Relaxed surfaces of FeTe2 (Pnnm)

Miller indices refer to the conventional cell with roughly a = 5.2 Å, b = 6.2 Å, c = 3.9 Å. A slab's termination, or an adsorbate's site, needn't be the most stable one. Unless it was free, the lattice is the bulk crystal's, which may come from another functional.

A (101) slab (10 Fe and 20 Te atoms), relaxed in r2SCAN:
30
Lattice="6.2458 0 0 0 6.525 0 0 0 28.1356" pbc="T T F"
Te 5.353 0.144 7.205
Te 4.016 3.407 7.205
Fe 6.17 2.374 8.013
Fe 3.198 5.636 8.013
Te 2.253 1.459 8.457
Te 0.87 4.722 8.457
Te 5.372 2.338 10.3
Te 3.996 5.601 10.3
Fe 3.128 1.359 10.956
Fe 6.241 4.622 10.956
Te 0.862 0.418 11.643
Te 2.261 3.681 11.643
Te 3.977 1.346 13.372
Te 5.391 4.608 13.372
Fe 0 0.395 14.068
Fe 3.123 3.658 14.068
Te 0.854 2.707 14.763
Te 2.268 5.97 14.763
Te 5.384 0.372 16.493
Te 3.985 3.634 16.493
Fe 0.005 2.694 17.179
Fe 3.118 5.956 17.179
Te 2.249 1.715 17.836
Te 0.874 4.977 17.836
Te 5.376 2.593 19.679
Te 3.993 5.856 19.679
Fe 3.048 1.679 20.122
Fe 0.075 4.941 20.122
Te 0.893 0.646 20.93
Te 2.23 3.908 20.93

A (010) slab (6 Fe and 12 Te atoms), relaxed in r2SCAN:
18
Lattice="3.8796 0 0 0 5.2464 0 0 0 31.5853" pbc="T T F"
Te 0 1.253 7.064
Fe 1.94 2.562 8.101
Te 0 4.071 8.789
Te 1.94 1.434 10.258
Fe 0 0.007 11.102
Te 1.94 3.795 11.963
Te 0 1.17 13.371
Fe 1.94 2.621 14.234
Te 0 4.07 15.09
Te 1.94 1.446 16.495
Fe 0 5.244 17.352
Te 1.94 3.794 18.214
Te 0 1.172 19.623
Fe 1.94 2.63 20.484
Te 0 4.057 21.327
Te 1.94 1.448 22.796
Fe 0 5.185 23.485
Te 1.94 3.877 24.522

A (110) slab (8 Fe and 16 Te atoms), relaxed in r2SCAN:
24
Lattice="3.8796 0 0 0 8.1568 0 0 0 29.6286" pbc="T T F"
Te 0 7.359 7.131
Te 1.94 1.915 8.064
Fe 1.94 7.428 8.744
Fe 0 3.333 8.939
Te 1.94 4.957 9.264
Te 0 7.72 10.43
Te 0 2.391 11.158
Te 1.94 5.162 12.229
Fe 1.94 2.669 12.818
Fe 0 6.746 12.798
Te 1.94 0.181 13.355
Te 0 2.944 14.482
Te 0 5.772 15.146
Te 1.94 0.377 16.273
Fe 0 1.969 16.831
Fe 1.94 6.046 16.81
Te 1.94 3.554 17.399
Te 0 6.324 18.471
Te 0 0.995 19.198
Te 1.94 3.759 20.364
Fe 0 5.382 20.69
Fe 1.94 1.288 20.884
Te 1.94 6.8 21.564
Te 0 1.356 22.497

A (210) slab (20 Fe and 40 Te atoms), relaxed in r2SCAN:
60
Lattice="3.8796 0 0 0 27.097 0 0 0 26.3527" pbc="T T F"
Te 1.94 15.238 6.919
Te 1.94 0.921 7.082
Te 0 18.887 7.842
Te 0 6.346 7.952
Fe 0 15.923 8.368
Fe 0 1.863 8.526
Te 0 24.965 8.707
Te 0 11.435 8.786
Fe 1.94 26.69 9.126
Te 1.94 3.387 9.178
Te 1.94 8.578 9.403
Fe 1.94 5.878 9.524
Te 1.94 16.934 9.559
Fe 1.94 19.414 9.559
Te 1.94 21.927 9.745
Te 0 13.961 10.15
Te 0 0.497 10.443
Fe 0 9.905 10.738
Fe 0 23.277 10.731
Te 0 5.676 11.182
Te 0 19.265 11.22
Te 1.94 11.191 11.73
Te 1.94 24.683 11.73
Fe 1.94 13.726 11.916
Fe 1.94 0.114 12.06
Te 1.94 2.723 12.195
Te 1.94 16.222 12.274
Te 0 8.231 12.587
Te 0 21.744 12.774
Fe 0 4.063 13.176
Fe 0 17.612 13.176
Te 0 13.48 13.579
Te 0 26.993 13.766
Te 1.94 19.002 14.078
Te 1.94 5.404 14.158
Fe 1.94 8.012 14.293
Fe 1.94 21.497 14.437
Te 1.94 10.54 14.622
Te 1.94 24.032 14.623
Te 0 15.958 15.133
Te 0 2.45 15.17
Fe 0 11.947 15.622
Fe 0 25.319 15.615
Te 0 7.629 15.91
Te 0 21.263 16.203
Te 1.94 13.296 16.608
Fe 1.94 2.248 16.829
Fe 1.94 15.81 16.794
Te 1.94 18.289 16.793
Te 1.94 26.646 16.95
Te 1.94 4.739 17.175
Fe 1.94 8.533 17.226
Te 0 10.258 17.645
Te 0 23.788 17.566
Fe 0 6.263 17.827
Fe 0 19.301 17.984
Te 0 1.78 18.4
Te 0 16.337 18.511
Te 1.94 7.205 19.27
Te 1.94 19.985 19.434
